Relaxed structures: Fm-3m PbTe(100) on F-43m InP(110)

6 cells of PbTe(100) on 5 of InP(110), with [01-3] along [1-11]; the film is strained by +1.1% and −4.7% in the plane and +0.3% along its normal. The learned potential PET-MAD placed the film on the substrate, for up to three pairs of terminations. DFT then relaxed up to 6 Å on each side of the interface, with the rest of the substrate held and the rest of the film rigid, and the same atoms of each slab alone.

The strained slab of Fm-3m PbTe(100) alone (42 Pb and 42 Te atoms), relaxed in r2SCAN+rVV10:
84
Lattice="-8.3241 5.886 0 -4.162 -11.772 0 0 0 33.6" pbc="T T F"
Te -4.198 -10.213 7
Te -6.278 -6.292 6.998
Te -2.114 -4.327 6.997
Te -8.357 -2.364 7
Te -4.199 -0.403 6.997
Te -6.279 3.524 6.997
Pb -7.303 -9.235 7.181
Pb -3.139 -7.272 7.184
Pb -9.382 -5.309 7.182
Pb -5.219 -3.351 7.183
Pb -1.058 -1.387 7.184
Pb -7.301 0.575 7.178
Pb -4.186 -10.217 10.143
Pb -6.267 -6.292 10.144
Pb -2.107 -4.332 10.141
Pb -8.349 -2.368 10.144
Pb -4.184 -0.405 10.142
Pb -6.266 3.52 10.143
Te -7.312 -9.235 10.264
Te -3.15 -7.277 10.264
Te -9.393 -5.308 10.263
Te -5.231 -3.345 10.263
Te -1.068 -1.388 10.264
Te -7.314 0.577 10.262
Te -4.191 -10.214 13.532
Pb -7.313 -9.233 13.532
Pb -3.151 -7.271 13.532
Te -6.272 -6.29 13.532
Pb -9.394 -5.309 13.532
Te -2.11 -4.328 13.532
Pb -5.232 -3.347 13.532
Te -8.354 -2.366 13.532
Pb -1.07 -1.385 13.532
Te -4.191 -0.404 13.532
Pb -7.313 0.577 13.532
Te -6.273 3.52 13.532
Pb -4.191 -10.214 16.794
Te -7.313 -9.233 16.794
Te -3.151 -7.271 16.794
Pb -6.272 -6.29 16.794
Te -9.394 -5.309 16.794
Pb -2.11 -4.328 16.794
Te -5.232 -3.347 16.794
Pb -8.354 -2.366 16.794
Te -1.07 -1.385 16.794
Pb -4.191 -0.404 16.794
Te -7.313 0.577 16.794
Pb -6.273 3.52 16.794
Te -4.191 -10.214 20.057
Pb -7.313 -9.233 20.057
Pb -3.151 -7.271 20.057
Te -6.272 -6.29 20.057
Pb -9.394 -5.309 20.057
Te -2.11 -4.328 20.057
Pb -5.232 -3.347 20.057
Te -8.354 -2.366 20.057
Pb -1.07 -1.385 20.057
Te -4.191 -0.404 20.057
Pb -7.313 0.577 20.057
Te -6.273 3.52 20.057
Te -7.314 -9.235 23.327
Te -3.152 -7.273 23.327
Te -9.395 -5.311 23.327
Te -5.233 -3.349 23.327
Te -1.071 -1.387 23.327
Te -7.314 0.575 23.327
Pb -4.185 -10.217 23.452
Pb -6.266 -6.293 23.452
Pb -2.104 -4.331 23.452
Pb -8.347 -2.369 23.452
Pb -4.185 -0.407 23.452
Pb -6.266 3.517 23.452
Pb -7.306 -9.232 26.41
Pb -3.144 -7.27 26.41
Pb -9.387 -5.308 26.41
Pb -5.225 -3.346 26.41
Pb -1.063 -1.384 26.41
Pb -7.306 0.578 26.41
Te -4.187 -10.215 26.604
Te -6.268 -6.291 26.604
Te -2.106 -4.329 26.604
Te -8.349 -2.367 26.604
Te -4.187 -0.405 26.604
Te -6.268 3.519 26.604
